Relaxed structures from a DFT study of these cases:
- the reaction Ru(chd)(CO)3 → Ru(chd)(CO)2* + CO (Ru(chd)(CO)3 = tricarbonyl(1,3-cyclohexadiene)ruthenium) on methylated amorphous SiO2 (a model of SiOCH), with 2.8 Si-CH3 and 1.4 OH per nm²
- the reaction O-H* + Ru(chd)(CO)3 → O-Ru(CO)3(chd·H)* (Ru(chd)(CO)3 = tricarbonyl(1,3-cyclohexadiene)ruthenium) on methylated amorphous SiO2 (a model of SiOCH), with 2.8 Si-CH3 and 1.4 OH per nm²
- tricarbonyl(1,3-cyclohexadiene)ruthenium adsorbed on methylated amorphous SiO2 (a model of SiOCH), with 2.8 Si-CH3 and 1.4 OH per nm²

They can include metastable forms and reference structures, such as a clean host or a free molecule. Learned potentials proposed many of the starting structures, and made any amorphous part.

A slab (C13H28O59RuSi29), relaxed in r2SCAN+rVV10 with the first 34 atoms held:
130
Lattice="12.0481 0 0 -0.1842 12.0409 0 0 0 32.5" pbc="T T F"
H 6.495 8.504 6
H 1.397 2.37 6.221
H 5.891 4.253 6.189
H 11.44 11.547 6.236
O 0.269 11.59 6.618
O 0.771 2.226 6.933
O 8.161 3.645 7.092
H 10.634 4.226 7.212
Si 6.606 3.958 7.436
Si 6.571 8.685 7.449
Si 0.771 0.764 7.654
O 7.192 10.182 7.744
H 2.94 4.14 7.884
Si 9.444 3.98 8.027
O 5.941 2.668 8.148
O 7.549 7.546 8.092
O 5.076 8.57 8.086
O 2.237 0.405 8.21
O 6.488 5.182 8.481
O 9.145 0.083 8.704
O 11.695 0.874 8.784
O 9.067 5.368 8.81
O 3.884 10.753 8.875
O 9.703 2.679 8.951
Si 7.654 6.183 8.968
Si 7.948 10.878 9
Si 3.326 0.06 9.346
Si 10.2 1.178 9.301
Si 4.285 9.267 9.312
O 8.806 9.659 9.647
O 2.968 8.441 9.835
O 6.863 11.426 10.101
O 5.329 9.28 10.562
O 2.308 11.819 10.685
Si 3.012 4.297 9.333
O 3.011 5.892 9.471
O 4.474 1.163 9.663
Si 5.366 2.515 9.669
O 4.381 3.744 9.991
O 1.8 3.597 10.157
O 7.307 6.465 10.516
Si 2.851 7.024 10.583
O 6.539 2.634 10.806
O 10.326 1.084 10.903
Si 9.208 9.48 11.209
O 1.412 6.792 11.296
O 10.694 10.015 11.459
O 11.731 3.251 11.56
O 4.138 7.034 11.584
Si 1.302 3.314 11.675
O 9.02 7.969 11.72
Si 7.097 11.466 11.714
Si 10.471 2.319 11.938
O 9.047 3.15 11.882
Si 4.971 8.403 11.92
Si 7.579 2.415 12.034
Si 7.676 7.093 11.953
Si 2.009 0.293 12.133
O 7.932 0.85 12.055
O 8.189 10.358 12.094
O 1.973 1.928 12.223
O 0.319 11.829 12.332
O 6.412 7.969 12.518
O 1.691 4.573 12.65
O 5.872 11.268 12.75
Si 1.163 6.122 12.76
Si 11.447 10.588 12.766
O 3.979 9.252 12.87
O 8.001 5.964 13.035
O 0.297 9.345 13.265
O 2.743 11.62 13.259
O 10.762 1.785 13.423
O 11.701 6.132 13.355
O 7.062 2.761 13.533
H 9.222 3.898 13.711
O 1.938 7.166 13.751
O 10.401 11.206 13.856
Si 3.354 10.282 13.958
Si 1.14 8.477 14.347
Si 5.963 11.254 14.416
Si 10.297 0.649 14.481
O 9.188 4.275 14.601
Si 8.509 5.764 14.573
H 8.269 10.359 14.716
O 8.752 0.984 14.799
H 7.026 9.118 14.752
O 6.206 0.74 14.935
Si 7.374 1.862 14.898
Si 11.305 6.486 14.937
O 2.265 9.502 14.883
O 9.713 6.804 14.957
O 4.529 10.717 14.953
C 7.265 10.135 15.066
H 6.241 5.437 15.438
O 0.056 7.865 15.377
H 1.641 1.104 15.58
H 11.482 4.167 15.719
C 7.109 6.028 15.731
H 6.819 7.081 15.706
O 11.178 0.71 15.832
H 3.795 2.429 15.893
H 0.902 5.099 16.077
C 11.858 5.134 16.053
H 7.255 10.167 16.158
C 2.334 0.882 16.382
H 10.935 1.359 16.501
C 7.315 2.764 16.492
C 3.525 1.624 16.566
H 6.418 3.375 16.592
H 8.189 3.39 16.651
H 7.37 5.784 16.761
H 11.515 5.303 17.076
H 7.287 2.003 17.276
H 3.119 10.271 17.304
H 0.868 11.528 17.376
C 1.853 11.982 17.419
H 5.054 11.484 17.557
C 4.245 1.319 17.764
H 5.061 1.986 18.02
C 2.956 11.113 17.984
C 0.329 2.35 18.212
O 11.232 2.497 18.164
C 4.252 11.914 18.168
Ru 2.19 2.004 18.271
C 2.654 3.855 18.443
O 2.96 4.957 18.525
H 2.626 10.687 18.933
H 4.591 11.871 19.205
C 2.332 1.435 20.09
O 2.459 1.037 21.156

A slab (C13H28O59RuSi29), relaxed in r2SCAN+rVV10 with the first 34 atoms held:
130
Lattice="12.0481 0 0 -0.1842 12.0409 0 0 0 32.5" pbc="T T F"
H 6.495 8.504 6
H 1.397 2.37 6.221
H 5.891 4.253 6.189
H 11.44 11.547 6.236
O 0.269 11.59 6.618
O 0.771 2.226 6.933
O 8.161 3.645 7.092
H 10.634 4.226 7.212
Si 6.606 3.958 7.436
Si 6.571 8.685 7.449
Si 0.771 0.764 7.654
O 7.192 10.182 7.744
H 2.94 4.14 7.884
Si 9.444 3.98 8.027
O 5.941 2.668 8.148
O 7.549 7.546 8.092
O 5.076 8.57 8.086
O 2.237 0.405 8.21
O 6.488 5.182 8.481
O 9.145 0.083 8.704
O 11.695 0.874 8.784
O 9.067 5.368 8.81
O 3.884 10.753 8.875
O 9.703 2.679 8.951
Si 7.654 6.183 8.968
Si 7.948 10.878 9
Si 3.326 0.06 9.346
Si 10.2 1.178 9.301
Si 4.285 9.267 9.312
O 8.806 9.659 9.647
O 2.968 8.441 9.835
O 6.863 11.426 10.101
O 5.329 9.28 10.562
O 2.308 11.819 10.685
Si 3.01 4.296 9.332
O 2.981 5.889 9.485
O 4.471 1.167 9.663
Si 5.365 2.518 9.671
O 4.385 3.752 9.987
O 1.804 3.575 10.143
O 7.3 6.468 10.513
Si 2.838 7.028 10.591
O 6.531 2.625 10.817
O 10.322 1.087 10.904
Si 9.206 9.477 11.211
O 1.402 6.818 11.318
O 11.726 3.263 11.533
O 10.688 10.019 11.473
O 4.134 7.031 11.581
Si 1.298 3.316 11.663
O 9.014 7.965 11.721
Si 7.099 11.465 11.712
Si 10.465 2.34 11.92
O 9.038 3.159 11.861
Si 4.964 8.401 11.916
Si 7.579 2.414 12.041
Si 7.666 7.091 11.95
Si 2.008 0.297 12.133
O 7.931 0.847 12.073
O 8.188 10.356 12.094
O 1.964 1.931 12.22
O 0.316 11.836 12.334
O 6.405 7.97 12.518
O 1.682 4.583 12.624
O 5.869 11.247 12.735
Si 1.157 6.125 12.776
Si 11.439 10.603 12.777
O 3.962 9.249 12.855
O 7.979 5.951 13.026
O 0.291 9.361 13.277
O 2.741 11.625 13.268
O 10.758 1.829 13.412
O 11.702 6.117 13.393
O 7.09 2.759 13.55
H 9.241 3.908 13.773
O 1.928 7.172 13.77
O 10.394 11.235 13.866
Si 3.357 10.278 13.953
Si 1.133 8.489 14.355
Si 5.985 11.221 14.397
Si 10.338 0.691 14.484
O 9.181 4.312 14.649
Si 8.483 5.793 14.569
H 7.092 9.094 14.703
H 8.298 10.371 14.716
O 6.254 0.704 14.914
O 8.806 1.028 14.866
Si 7.392 1.859 14.915
Si 11.261 6.524 14.949
O 9.672 6.867 14.907
O 2.266 9.509 14.886
O 4.55 10.693 14.937
C 7.295 10.111 15.041
O 2.615 3.815 15.42
H 6.225 5.44 15.44
O 0.036 7.891 15.381
H 11.601 4.219 15.724
C 7.083 6.05 15.728
H 6.774 7.096 15.699
H 1.914 0.165 15.833
O 11.313 0.747 15.776
H 7.263 10.123 16.134
H 11.495 1.587 16.206
C 11.702 5.212 16.161
H 4.271 0.936 16.264
C 2.412 3.209 16.373
C 7.207 2.755 16.503
H 6.263 3.3 16.545
H 0.679 5.35 16.504
H 8.024 3.439 16.71
C 2.329 0.222 16.832
H 7.348 5.812 16.759
H 11.05 5.264 17.036
C 3.672 0.635 17.115
H 7.18 1.996 17.289
Ru 2.237 2.114 17.93
H 4.603 11.021 17.857
H 0.267 11.872 17.866
C 1.508 0.039 17.97
C 4.247 11.99 18.228
H 5.322 0.534 18.472
C 0.62 2.904 18.588
C 3.517 3.005 19.029
O 11.696 3.339 19.018
C 2.149 0.297 19.224
C 3.362 11.808 19.469
O 4.326 3.473 19.694
H 3.294 10.747 19.741
H 1.503 0.328 20.096
H 3.978 0.277 20.332

A slab (C13H28O59RuSi29), relaxed in r2SCAN+rVV10 with the first 34 atoms held:
130
Lattice="12.0481 0 0 -0.1842 12.0409 0 0 0 32.5" pbc="T T F"
H 6.495 8.504 6
H 1.397 2.37 6.221
H 5.891 4.253 6.189
H 11.44 11.547 6.236
O 0.269 11.59 6.618
O 0.771 2.226 6.933
O 8.161 3.645 7.092
H 10.634 4.226 7.212
Si 6.606 3.958 7.436
Si 6.571 8.685 7.449
Si 0.771 0.764 7.654
O 7.192 10.182 7.744
H 2.94 4.14 7.884
Si 9.444 3.98 8.027
O 5.941 2.668 8.148
O 7.549 7.546 8.092
O 5.076 8.57 8.086
O 2.237 0.405 8.21
O 6.488 5.182 8.481
O 9.145 0.083 8.704
O 11.695 0.874 8.784
O 9.067 5.368 8.81
O 3.884 10.753 8.875
O 9.703 2.679 8.951
Si 7.654 6.183 8.968
Si 7.948 10.878 9
Si 3.326 0.06 9.346
Si 10.2 1.178 9.301
Si 4.285 9.267 9.312
O 8.806 9.659 9.647
O 2.968 8.441 9.835
O 6.863 11.426 10.101
O 5.329 9.28 10.562
O 2.308 11.819 10.685
Si 3.009 4.298 9.331
O 3.006 5.893 9.461
O 4.473 1.164 9.664
Si 5.365 2.518 9.668
O 4.377 3.745 9.989
O 1.796 3.601 10.156
O 7.309 6.467 10.516
Si 2.851 7.021 10.576
O 6.538 2.643 10.8
O 10.324 1.087 10.905
Si 9.202 9.488 11.216
O 1.412 6.789 11.29
O 10.676 10.043 11.493
O 11.729 3.248 11.561
O 4.142 7.023 11.573
Si 1.3 3.314 11.674
O 9.02 7.975 11.722
Si 7.089 11.471 11.713
Si 10.467 2.321 11.944
O 9.042 3.151 11.889
Si 4.971 8.393 11.912
O 7.923 0.855 12.046
Si 7.571 2.42 12.034
Si 7.677 7.094 11.953
Si 2.011 0.294 12.132
O 8.177 10.36 12.099
O 1.979 1.929 12.217
O 0.32 11.839 12.345
O 6.41 7.967 12.518
O 1.687 4.572 12.651
O 5.861 11.27 12.743
Si 1.158 6.121 12.753
Si 11.437 10.612 12.798
O 3.967 9.236 12.855
O 8.001 5.964 13.034
O 11.695 6.134 13.347
O 0.284 9.36 13.286
O 2.746 11.611 13.255
O 10.762 1.799 13.432
O 7.036 2.764 13.526
H 9.207 3.889 13.735
O 1.933 7.169 13.742
Si 3.356 10.267 13.945
O 10.433 11.243 13.922
Si 1.133 8.474 14.347
Si 5.96 11.257 14.409
Si 10.277 0.698 14.522
O 9.149 4.268 14.623
Si 8.496 5.766 14.577
H 7.044 9.134 14.749
H 8.276 10.387 14.711
O 8.711 0.982 14.762
O 6.166 0.745 14.926
Si 7.341 1.866 14.894
Si 11.299 6.478 14.932
O 2.266 9.496 14.882
O 4.536 10.686 14.939
H 3.195 1.801 14.979
O 9.708 6.799 14.954
C 7.275 10.154 15.06
H 1.583 2.391 15.34
H 6.214 5.494 15.424
O 0.057 7.852 15.379
C 7.097 6.056 15.731
H 6.839 7.117 15.723
H 1.389 11.951 15.663
C 2.468 1.93 15.789
H 11.418 4.161 15.761
O 10.972 0.931 15.951
H 0.894 5.045 15.987
C 11.853 5.121 16.038
H 11.886 0.713 16.17
H 7.265 10.19 16.153
C 2.114 0.565 16.346
C 7.256 2.76 16.492
H 6.408 3.442 16.535
H 4.007 3.251 16.569
H 8.168 3.31 16.71
H 7.35 5.785 16.756
C 3.047 2.828 16.89
H 2.389 3.677 17.085
H 11.589 5.329 17.077
H 3.084 10.865 17.11
C 2.894 11.927 17.171
H 7.11 2.003 17.266
C 3.698 0.702 18.142
C 3.249 2.061 18.18
O 11.552 10.28 18.298
C 0.192 11.189 18.401
Ru 1.527 0.678 18.495
C 0.2 2.056 18.489
O 11.493 2.916 18.504
H 4.366 0.281 18.885
H 3.583 2.654 19.025
C 1.687 0.576 20.398
O 1.804 0.529 21.537

A slab (C13H28O59RuSi29), relaxed in r2SCAN+rVV10 with the first 34 atoms held:
130
Lattice="12.0481 0 0 -0.1842 12.0409 0 0 0 32.5" pbc="T T F"
H 6.495 8.504 6
H 1.397 2.37 6.221
H 5.891 4.253 6.189
H 11.44 11.547 6.236
O 0.269 11.59 6.618
O 0.771 2.226 6.933
O 8.161 3.645 7.092
H 10.634 4.226 7.212
Si 6.606 3.958 7.436
Si 6.571 8.685 7.449
Si 0.771 0.764 7.654
O 7.192 10.182 7.744
H 2.94 4.14 7.884
Si 9.444 3.98 8.027
O 5.941 2.668 8.148
O 7.549 7.546 8.092
O 5.076 8.57 8.086
O 2.237 0.405 8.21
O 6.488 5.182 8.481
O 9.145 0.083 8.704
O 11.695 0.874 8.784
O 9.067 5.368 8.81
O 3.884 10.753 8.875
O 9.703 2.679 8.951
Si 7.654 6.183 8.968
Si 7.948 10.878 9
Si 3.326 0.06 9.346
Si 10.2 1.178 9.301
Si 4.285 9.267 9.312
O 8.806 9.659 9.647
O 2.968 8.441 9.835
O 6.863 11.426 10.101
O 5.329 9.28 10.562
O 2.308 11.819 10.685
Si 3.014 4.298 9.332
O 3.012 5.892 9.473
O 4.473 1.164 9.663
Si 5.367 2.515 9.669
O 4.383 3.745 9.99
O 1.803 3.595 10.153
O 7.302 6.466 10.515
Si 2.851 7.025 10.584
O 6.538 2.633 10.807
O 10.329 1.088 10.904
Si 9.205 9.477 11.21
O 1.41 6.794 11.294
O 11.728 3.262 11.546
O 10.691 10.008 11.466
O 4.135 7.035 11.589
Si 1.299 3.316 11.669
O 9.017 7.966 11.718
Si 7.099 11.468 11.714
Si 10.472 2.33 11.932
O 9.045 3.155 11.877
Si 4.968 8.406 11.92
O 7.94 0.85 12.046
Si 7.58 2.413 12.032
Si 7.67 7.093 11.951
Si 2 0.292 12.131
O 8.187 10.356 12.095
O 1.961 1.926 12.22
O 0.311 11.824 12.325
O 6.408 7.971 12.518
O 1.69 4.573 12.646
Si 1.16 6.121 12.756
Si 11.443 10.584 12.772
O 5.875 11.276 12.75
O 3.976 9.259 12.866
O 7.995 5.962 13.03
O 11.696 6.128 13.349
O 0.291 9.345 13.282
O 2.726 11.622 13.268
O 10.774 1.806 13.418
O 7.067 2.751 13.534
H 9.215 3.9 13.707
O 1.935 7.163 13.75
O 10.401 11.207 13.866
Si 3.349 10.283 13.959
Si 1.138 8.471 14.356
Si 5.966 11.249 14.417
Si 10.319 0.669 14.474
O 9.174 4.273 14.598
Si 8.498 5.763 14.569
H 7.029 9.108 14.729
H 8.267 10.356 14.732
O 8.768 0.977 14.785
O 6.224 0.733 14.945
Si 7.395 1.857 14.898
Si 11.297 6.474 14.931
O 2.269 9.494 14.886
O 4.524 10.731 14.944
O 9.706 6.799 14.954
C 7.259 10.121 15.064
H 6.221 5.45 15.399
O 0.056 7.845 15.381
H 1.771 1.778 15.642
H 11.438 4.149 15.732
C 7.09 6.028 15.717
H 6.811 7.084 15.705
O 11.214 0.851 15.809
H 4.3 1.717 15.976
H 0.886 5.052 16.031
C 11.842 5.112 16.04
H 7.225 10.137 16.156
H 11.476 0.047 16.268
C 7.323 2.757 16.492
C 2.228 2.063 16.582
H 6.426 3.37 16.58
H 8.199 3.377 16.66
H 7.333 5.765 16.747
C 3.631 2.034 16.767
H 11.535 5.306 17.07
O 0.359 10.641 17.159
H 7.283 1.994 17.273
C 1.226 11.319 17.507
H 0.39 2.192 17.668
C 1.462 2.331 17.762
O 4.912 10.616 17.973
C 4.003 11.313 17.981
Ru 2.731 0.518 18.072
C 4.061 2.292 18.113
H 5.111 2.118 18.324
H 1.556 4.389 18.333
H 3.85 4.376 18.55
C 1.9 3.421 18.715
C 3.426 3.424 18.892
H 1.401 3.28 19.676
H 3.693 3.332 19.946
C 2.432 0.462 19.955
O 2.244 0.51 21.084

A slab (C13H28O59RuSi29), relaxed in r2SCAN+rVV10 with the first 34 atoms held:
130
Lattice="12.0481 0 0 -0.1842 12.0409 0 0 0 32.5" pbc="T T F"
H 6.495 8.504 6
H 1.397 2.37 6.221
H 5.891 4.253 6.189
H 11.44 11.547 6.236
O 0.269 11.59 6.618
O 0.771 2.226 6.933
O 8.161 3.645 7.092
H 10.634 4.226 7.212
Si 6.606 3.958 7.436
Si 6.571 8.685 7.449
Si 0.771 0.764 7.654
O 7.192 10.182 7.744
H 2.94 4.14 7.884
Si 9.444 3.98 8.027
O 5.941 2.668 8.148
O 7.549 7.546 8.092
O 5.076 8.57 8.086
O 2.237 0.405 8.21
O 6.488 5.182 8.481
O 9.145 0.083 8.704
O 11.695 0.874 8.784
O 9.067 5.368 8.81
O 3.884 10.753 8.875
O 9.703 2.679 8.951
Si 7.654 6.183 8.968
Si 7.948 10.878 9
Si 3.326 0.06 9.346
Si 10.2 1.178 9.301
Si 4.285 9.267 9.312
O 8.806 9.659 9.647
O 2.968 8.441 9.835
O 6.863 11.426 10.101
O 5.329 9.28 10.562
O 2.308 11.819 10.685
Si 3.014 4.298 9.331
O 3.005 5.893 9.47
O 4.472 1.165 9.664
Si 5.367 2.516 9.67
O 4.383 3.747 9.989
O 1.804 3.595 10.155
O 7.309 6.465 10.516
Si 2.849 7.024 10.582
O 6.537 2.634 10.807
O 10.327 1.085 10.903
Si 9.202 9.484 11.213
O 1.41 6.792 11.298
O 11.731 3.256 11.548
O 10.682 10.03 11.478
O 4.138 7.031 11.581
Si 1.301 3.315 11.671
O 9.021 7.971 11.72
Si 7.09 11.469 11.716
Si 10.469 2.328 11.929
O 9.045 3.155 11.868
Si 4.973 8.398 11.917
Si 7.579 2.418 12.035
Si 7.678 7.092 11.953
Si 2.007 0.294 12.13
O 7.928 0.852 12.056
O 8.18 10.358 12.097
O 1.971 1.928 12.224
O 0.318 11.833 12.336
O 6.412 7.966 12.516
O 1.689 4.573 12.651
O 5.862 11.266 12.747
Si 1.161 6.121 12.762
Si 11.437 10.602 12.783
O 3.979 9.244 12.869
O 8.006 5.964 13.035
O 0.283 9.352 13.28
O 2.737 11.616 13.26
O 10.762 1.804 13.415
O 11.703 6.124 13.369
O 7.076 2.771 13.535
H 9.221 3.896 13.73
O 1.935 7.171 13.75
O 10.419 11.235 13.892
Si 3.357 10.275 13.953
Si 1.134 8.478 14.349
Si 5.959 11.261 14.416
Si 10.298 0.692 14.499
O 9.193 4.286 14.613
Si 8.505 5.77 14.577
H 7.028 9.125 14.737
H 8.263 10.375 14.715
O 8.749 0.986 14.805
O 6.195 0.753 14.912
Si 7.371 1.868 14.903
Si 11.298 6.485 14.946
O 2.263 9.504 14.882
O 9.708 6.814 14.959
O 4.519 10.728 14.952
C 7.261 10.142 15.061
H 6.233 5.448 15.426
O 0.059 7.86 15.385
H 2.803 0.463 15.714
C 7.1 6.037 15.727
H 6.814 7.091 15.703
H 11.471 4.167 15.772
H -0.011 0.768 15.937
O 11.085 0.898 15.893
H 0.88 5.124 16.129
C 11.836 5.144 16.087
H 7.242 10.17 16.152
H 2.098 2.824 16.321
C 7.282 2.771 16.492
C 2.26 0.665 16.63
H 6.381 3.379 16.568
H 8.152 3.398 16.665
H 7.349 5.787 16.759
C 1.877 1.988 16.975
H 11.475 5.337 17.1
H 7.238 2.014 17.279
H 2.278 10.745 17.471
C 1.849 11.725 17.654
H 11.812 11.263 17.844
O 5.752 11.722 17.86
C 4.993 0.309 18.037
C 1.33 2.139 18.29
Ru 3.388 1.283 18.402
H 11.39 1.366 18.413
C 0.553 11.739 18.439
C 4.285 2.963 18.592
H 1.187 3.16 18.632
O 4.782 3.989 18.714
C 0.331 1.131 18.818
H 0.673 11.123 19.332
H 0.26 1.236 19.902
C 3.234 0.816 20.243
O 3.06 0.522 21.336

A slab (C4H20O56Si29), relaxed in r2SCAN+rVV10 with the first 34 atoms held:
109
Lattice="12.0481 0 0 -0.1842 12.0409 0 0 0 32.5" pbc="T T F"
H 6.495 8.504 6
H 1.397 2.37 6.221
H 5.891 4.253 6.189
H 11.44 11.547 6.236
O 0.269 11.59 6.618
O 0.771 2.226 6.933
O 8.161 3.645 7.092
H 10.634 4.226 7.212
Si 6.606 3.958 7.436
Si 6.571 8.685 7.449
Si 0.771 0.764 7.654
O 7.192 10.182 7.744
H 2.94 4.14 7.884
Si 9.444 3.98 8.027
O 5.941 2.668 8.148
O 7.549 7.546 8.092
O 5.076 8.57 8.086
O 2.237 0.405 8.21
O 6.488 5.182 8.481
O 9.145 0.083 8.704
O 11.695 0.874 8.784
O 9.067 5.368 8.81
O 3.884 10.753 8.875
O 9.703 2.679 8.951
Si 7.654 6.183 8.968
Si 7.948 10.878 9
Si 3.326 0.06 9.346
Si 10.2 1.178 9.301
Si 4.285 9.267 9.312
O 8.806 9.659 9.647
O 2.968 8.441 9.835
O 6.863 11.426 10.101
O 5.329 9.28 10.562
O 2.308 11.819 10.685
Si 3.015 4.298 9.331
O 3.012 5.893 9.468
O 4.473 1.164 9.661
Si 5.366 2.514 9.669
O 4.383 3.745 9.99
O 1.801 3.599 10.151
O 7.306 6.463 10.516
Si 2.851 7.024 10.58
O 6.536 2.624 10.808
O 10.323 1.087 10.904
Si 9.204 9.48 11.212
O 1.408 6.794 11.289
O 11.726 3.259 11.542
O 10.684 10.024 11.477
O 4.137 7.032 11.582
Si 1.298 3.314 11.667
O 9.019 7.967 11.719
Si 7.093 11.465 11.714
Si 10.465 2.334 11.926
O 9.038 3.156 11.868
Si 4.968 8.402 11.919
Si 7.577 2.412 12.036
Si 7.674 7.091 11.952
Si 2.006 0.292 12.134
O 7.931 0.846 12.069
O 8.18 10.353 12.095
O 1.965 1.927 12.214
O 0.315 11.83 12.334
O 6.409 7.964 12.517
O 1.683 4.574 12.644
O 5.863 11.26 12.741
Si 1.157 6.123 12.751
Si 11.435 10.602 12.784
O 3.975 9.247 12.869
O 8.003 5.961 13.034
O 0.27 9.351 13.292
O 2.739 11.614 13.259
O 10.754 1.818 13.417
O 11.694 6.129 13.35
O 7.072 2.764 13.537
O 1.928 7.169 13.743
H 9.205 3.883 13.75
O 10.393 11.236 13.873
Si 3.353 10.279 13.96
Si 1.134 8.478 14.352
Si 5.965 11.242 14.407
Si 10.317 0.687 14.492
O 9.164 4.276 14.633
Si 8.498 5.771 14.576
H 7.062 9.113 14.714
H 8.279 10.381 14.714
O 6.228 0.725 14.92
O 8.782 1.034 14.854
Si 7.371 1.869 14.906
Si 11.3 6.481 14.93
O 2.265 9.496 14.883
O 4.533 10.712 14.949
O 9.709 6.803 14.959
C 7.276 10.13 15.048
H 6.225 5.467 15.43
O 0.06 7.847 15.386
H 11.456 4.157 15.678
C 7.094 6.056 15.724
H 6.812 7.11 15.689
O 11.257 0.752 15.807
C 11.835 5.112 16.039
H 0.878 5.07 16.076
H 7.252 10.145 16.14
H 11.197 1.53 16.365
C 7.205 2.776 16.492
H 6.281 3.353 16.523
H 8.042 3.436 16.701
H 7.346 5.817 16.758
H 11.475 5.272 17.058
H 7.144 2.021 17.279

A slab (C4H20O56Si29), relaxed in r2SCAN+rVV10 with the first 34 atoms held:
109
Lattice="12.0481 0 0 -0.1842 12.0409 0 0 0 32.5" pbc="T T F"
H 6.495 8.504 6
H 1.397 2.37 6.221
H 5.891 4.253 6.189
H 11.44 11.547 6.236
O 0.269 11.59 6.618
O 0.771 2.226 6.933
O 8.161 3.645 7.092
H 10.634 4.226 7.212
Si 6.606 3.958 7.436
Si 6.571 8.685 7.449
Si 0.771 0.764 7.654
O 7.192 10.182 7.744
H 2.94 4.14 7.884
Si 9.444 3.98 8.027
O 5.941 2.668 8.148
O 7.549 7.546 8.092
O 5.076 8.57 8.086
O 2.237 0.405 8.21
O 6.488 5.182 8.481
O 9.145 0.083 8.704
O 11.695 0.874 8.784
O 9.067 5.368 8.81
O 3.884 10.753 8.875
O 9.703 2.679 8.951
Si 7.654 6.183 8.968
Si 7.948 10.878 9
Si 3.326 0.06 9.346
Si 10.2 1.178 9.301
Si 4.285 9.267 9.312
O 8.806 9.659 9.647
O 2.968 8.441 9.835
O 6.863 11.426 10.101
O 5.329 9.28 10.562
O 2.308 11.819 10.685
Si 3.013 4.297 9.331
O 3.009 5.892 9.469
O 4.473 1.164 9.663
Si 5.366 2.515 9.67
O 4.382 3.745 9.99
O 1.8 3.596 10.151
O 7.307 6.466 10.516
Si 2.849 7.024 10.581
O 6.538 2.63 10.807
O 10.324 1.085 10.904
Si 9.202 9.483 11.212
O 1.408 6.794 11.292
O 10.681 10.032 11.478
O 11.729 3.253 11.55
O 4.137 7.031 11.581
Si 1.3 3.314 11.668
O 9.02 7.97 11.72
Si 7.091 11.467 11.715
Si 10.468 2.325 11.934
O 9.043 3.151 11.878
Si 4.969 8.401 11.918
Si 7.576 2.414 12.038
Si 7.675 7.093 11.952
Si 2.01 0.294 12.132
O 7.929 0.848 12.062
O 8.18 10.356 12.097
O 1.972 1.928 12.215
O 0.319 11.832 12.338
O 6.41 7.967 12.517
O 1.689 4.574 12.643
O 5.863 11.263 12.743
Si 1.159 6.12 12.755
Si 11.439 10.602 12.782
O 3.973 9.246 12.866
O 8.003 5.964 13.033
O 0.279 9.35 13.281
O 2.738 11.617 13.263
O 10.763 1.801 13.42
O 11.699 6.125 13.358
O 7.063 2.764 13.535
H 9.212 3.89 13.737
O 1.934 7.168 13.744
O 10.421 11.233 13.897
Si 3.355 10.277 13.957
Si 1.135 8.474 14.346
Si 5.963 11.249 14.41
Si 10.303 0.69 14.506
O 9.166 4.276 14.622
Si 8.5 5.77 14.575
H 7.058 9.12 14.718
H 8.277 10.386 14.72
O 8.76 1.014 14.823
O 6.212 0.733 14.923
Si 7.365 1.87 14.906
Si 11.301 6.477 14.939
O 2.259 9.503 14.88
O 4.531 10.709 14.949
O 9.71 6.805 14.956
C 7.273 10.136 15.053
H 6.231 5.455 15.432
O 0.059 7.854 15.381
C 7.096 6.051 15.724
H 6.807 7.103 15.686
H 11.434 4.162 15.764
O 11.105 0.877 15.899
H 11.954 0.447 16.008
H 0.882 5.068 16.069
C 11.839 5.127 16.064
H 7.248 10.15 16.145
C 7.231 2.772 16.496
H 6.315 3.359 16.549
H 8.084 3.414 16.693
H 7.351 5.815 16.758
H 11.52 5.332 17.089
H 7.179 2.011 17.279
